Relaxed point defects in TeMgPb2O6 (R-3)

Each is one defect in a periodic cell, named by the atoms that it adds and removes. Nearby atoms may have rearranged, and its site needn't be the most stable one. Unless it was free, the lattice is the bulk crystal's, which may come from another functional.

Sb in place of one Te atom (Mg6O36Pb12SbTe5, charge +1), loosely relaxed in r2SCAN+rVV10:
60
Lattice="2.8225 1.6296 -9.1533 -2.8225 8.1478 -4.5766 5.645 6.5182 4.5766" pbc="T T T"
O 1.354 7.131 -10.352
Pb -0.049 9.803 -10.342
O 2.574 9.874 -10.292
Sb 2.822 1.634 -9.151
Te 2.826 11.411 -9.162
O 1.317 5.481 -8.186
O 4.176 10.447 -8.189
O 3.104 3.185 -7.955
O 0.259 8.012 -7.988
Pb 2.874 8.168 -8.027
O 3.075 12.95 -8.037
Pb 5.696 13.04 -7.985
O 4.296 5.902 -7.91
O 1.482 10.762 -7.949
Mg 2.827 4.908 -6.858
Mg 0.008 9.787 -6.88
Mg 5.628 9.783 -6.863
O 4.144 8.7 -5.863
O 1.35 3.871 -5.826
O -1.439 8.8 -5.834
Pb 5.665 6.53 -5.723
Pb -0.138 6.565 -5.735
O 2.438 6.581 -5.652
Pb 2.766 11.414 -5.723
O 5.359 11.493 -5.71
O 4.299 4.24 -5.549
O 1.463 9.131 -5.512
O 7.038 9.184 -5.509
O 4.292 13.989 -5.543
Te 0.003 3.274 -4.583
Te 2.825 8.143 -4.581
Te 5.636 13.018 -4.575
O 1.352 2.315 -3.615
O -1.406 7.129 -3.624
O 4.189 7.161 -3.645
O 1.349 12.064 -3.602
O 0.28 4.812 -3.465
O 3.23 9.707 -3.509
Pb 2.884 4.886 -3.433
Pb 5.792 9.723 -3.41
Pb -0.025 9.759 -3.439
O 4.281 12.414 -3.351
O 7.071 7.522 -3.314
O 1.508 7.589 -3.297
Mg 0.014 6.512 -2.293
Mg 5.638 6.507 -2.275
Mg 2.819 11.389 -2.297
Pb -0.051 3.249 -1.166
O 4.159 5.53 -1.214
O 5.376 8.277 -1.167
O 1.353 10.407 -1.234
O 2.546 13.125 -1.202
O 2.569 3.34 -1.106
Pb 2.766 8.125 -1.125
O 1.465 5.844 -0.965
O 4.315 10.795 -0.974
Te 2.821 4.886 0.007
O 3.082 6.43 1.128
Pb 5.706 6.487 1.189
O 4.291 9.167 1.204

Sb in place of one Te atom (Mg6O36Pb12SbTe5, atomic moments summing to 0.9 μB), relaxed in r2SCAN+rVV10:
60
Lattice="2.8225 1.6296 -9.1533 -2.8225 8.1478 -4.5766 5.645 6.5182 4.5766" pbc="T T T"
O 1.351 7.148 -10.355
Pb -0.053 9.801 -10.354
O 2.599 9.864 -10.281
Sb 2.823 1.633 -9.151
Te 2.825 11.408 -9.156
O 1.338 5.529 -8.182
O 4.181 10.459 -8.177
O 3.067 3.203 -7.973
O 0.236 8.034 -8.011
Pb 2.872 8.16 -8.018
O 3.05 12.952 -8.037
Pb 5.702 13.06 -8
O 4.299 5.884 -7.931
O 1.486 10.749 -7.947
Mg 2.826 4.906 -6.86
Mg 0.005 9.784 -6.882
Mg 5.634 9.786 -6.867
O 1.347 3.892 -5.806
O -1.444 8.821 -5.825
O 4.147 8.751 -5.834
Pb 5.669 6.537 -5.72
Pb -0.115 6.559 -5.721
O 2.521 6.581 -5.664
Pb 2.773 11.409 -5.716
O 5.388 11.493 -5.707
O 4.289 4.205 -5.556
O 4.287 13.976 -5.556
O 1.459 9.094 -5.543
O 7.045 9.148 -5.544
Te 0.001 3.268 -4.579
Te 2.824 8.144 -4.581
Te 5.638 13.027 -4.578
O 1.359 2.328 -3.604
O -1.412 7.163 -3.59
O 4.188 7.196 -3.613
O 1.358 12.094 -3.595
O 0.252 4.812 -3.465
O 3.139 9.708 -3.496
Pb 2.875 4.888 -3.437
Pb 5.768 9.73 -3.425
Pb -0.031 9.752 -3.443
O 4.284 12.396 -3.368
O 1.501 7.541 -3.327
O 7.076 7.499 -3.326
Mg 0.01 6.508 -2.288
Mg 5.639 6.512 -2.273
Mg 2.82 11.391 -2.294
Pb -0.05 3.227 -1.151
O 4.158 5.543 -1.214
O 1.347 10.421 -1.219
O 2.581 13.106 -1.184
O 2.597 3.341 -1.111
Pb 2.771 8.137 -1.136
O 5.4 8.256 -1.142
O 1.465 5.835 -0.978
O 4.293 10.749 -0.976
Te 2.822 4.889 0.002
O 3.056 6.437 1.12
Pb 5.712 6.487 1.201
O 4.296 9.15 1.208

Sb in place of one Te atom (Mg13O78Pb26SbTe12, charge -1), relaxed in r2SCAN+rVV10:
130
Lattice="11.2899 -3.2591 4.5766 8.4674 8.1478 -4.5766 -2.8225 11.4069 4.5766" pbc="T T T"
O 9.761 7.18 -3.434
O 6.978 7.506 -3.443
O 8.652 9.75 -3.436
Mg 5.637 6.514 -2.284
Mg 11.295 6.511 -2.283
Mg 8.469 11.413 -2.283
Pb 5.652 3.26 -1.153
Pb 8.464 8.147 -1.235
Pb 14.109 8.154 -1.153
Pb 5.641 13.03 -1.152
O 2.654 3.331 -1.107
O 4.271 5.514 -1.103
O 9.916 5.51 -1.088
O 15.554 5.514 -1.097
O 7.213 5.813 -1.114
O 12.854 5.822 -1.119
O 5.47 8.215 -1.095
O 11.126 8.223 -1.11
O 7.083 10.405 -1.1
O 10.035 10.715 -1.102
O 8.293 13.103 -1.112
O 7.211 15.594 -1.111
Te 2.825 4.891 0
Te 8.467 4.884 0.004
Te 14.107 4.886 0
Te 5.642 9.778 0.003
Te 11.293 9.777 0.004
Te 8.47 14.66 0
Pb 2.759 1.606 1.125
O 5.83 1.556 1.112
O 11.459 1.569 1.094
O 4.084 3.963 1.115
O 9.721 3.952 1.124
O 15.353 3.952 1.122
O 1.382 4.276 1.107
O 7.019 4.256 1.102
O 12.656 4.261 1.095
O 8.633 6.436 1.124
O 14.272 6.446 1.108
O 2.999 6.455 1.105
Pb 16.98 6.472 1.122
O 1.267 8.839 1.101
O 12.551 8.842 1.118
O 6.896 8.853 1.13
O 9.855 9.15 1.114
O 4.199 9.153 1.109
O 15.484 9.161 1.103
O 5.813 11.34 1.111
O 11.465 11.333 1.118
O 4.071 13.721 1.118
O 9.728 13.722 1.111
O 7.026 14.03 1.1
O 12.657 14.031 1.085
O 8.649 16.211 1.116
Pb 5.662 16.35 1.127
Pb 8.469 1.631 1.155
Pb 5.648 6.521 1.158
Pb 11.281 6.516 1.159
Pb 2.825 11.398 1.154
Pb 8.471 11.394 1.158
Pb 14.106 11.403 1.155
Mg 11.289 3.249 2.291
Mg 5.637 3.254 2.285
Mg 8.467 8.146 2.288
Mg 14.119 8.141 2.285
Mg 2.815 8.151 2.291
Mg 5.645 13.043 2.285
Mg 11.298 13.038 2.291
Pb 2.829 4.889 3.421
Pb 8.465 4.897 3.418
Pb 14.11 4.894 3.421
O 10.04 7.44 3.446
Pb 5.654 9.777 3.418
Pb 11.285 9.771 3.417
Pb 8.466 14.66 3.421
Pb 14.174 14.682 3.448
Pb 11.274 -0.062 3.451
O 8.286 0.081 3.46
O 4.278 2.263 3.492
O 9.908 2.263 3.476
O 7.206 2.57 3.465
O 12.864 2.572 3.458
O 5.471 4.959 3.458
O 11.122 4.953 3.464
O 1.45 7.131 3.472
O 7.08 7.143 3.463
O 12.736 7.14 3.467
O 4.383 7.45 3.458
O 15.667 7.453 3.475
Pb -0.045 9.821 3.454
O 2.663 9.846 3.467
O 13.936 9.838 3.47
O 8.302 9.857 3.452
O 4.279 12.031 3.48
O 9.916 12.036 3.474
O 15.553 12.018 3.469
O 1.582 12.341 3.453
O 7.214 12.341 3.451
O 12.852 12.33 3.461
O 5.475 14.724 3.48
O 11.105 14.736 3.463
Te 8.464 1.632 4.576
Te 5.642 6.516 4.572
Te 11.293 6.514 4.572
Sb -2.823 11.405 4.576
Te 2.828 11.405 4.576
Te 8.468 11.409 4.572
Te 14.11 11.401 4.576
O 9.723 0.698 5.687
O 8.64 3.189 5.689
Pb 11.293 3.261 5.727
O 6.9 5.579 5.679
O 9.851 5.887 5.675
Pb 2.826 8.138 5.729
O 5.81 8.07 5.686
O 11.466 8.077 5.671
O 4.08 10.469 5.695
O 9.722 10.481 5.691
O 1.381 10.778 5.672
O 7.018 10.783 5.663
O 12.664 10.778 5.679
Pb 11.283 13.032 5.728
O 14.281 12.961 5.683
Pb 8.468 8.142 5.811
Mg 8.466 4.879 6.859
Mg 5.639 9.781 6.859
Mg 11.297 9.778 6.859
O 8.284 6.543 8.01
O 9.957 8.787 8.021
O 7.175 9.113 8.009
